Relaxed crystal structures

CeP (Fm-3m), relaxed in PBE:
{"group": "Fm-3m", "cell": {"a": 5.806}, "sites": [["Ce", "4a", 0, 0, 0], ["P", "4b", 0.5, 0.5, 0.5]]}

CeThAsP (I41md), relaxed in r2SCAN:
{"group": "I4_1md", "cell": {"a": 5.971, "c": 11.954}, "sites": [["Ce", "4a", 0, 0, 0], ["P", "4a", 0, 0, 0.2486], ["Th", "4a", 0, 0, 0.4928], ["As", "4a", 0, 0, 0.7446]]}
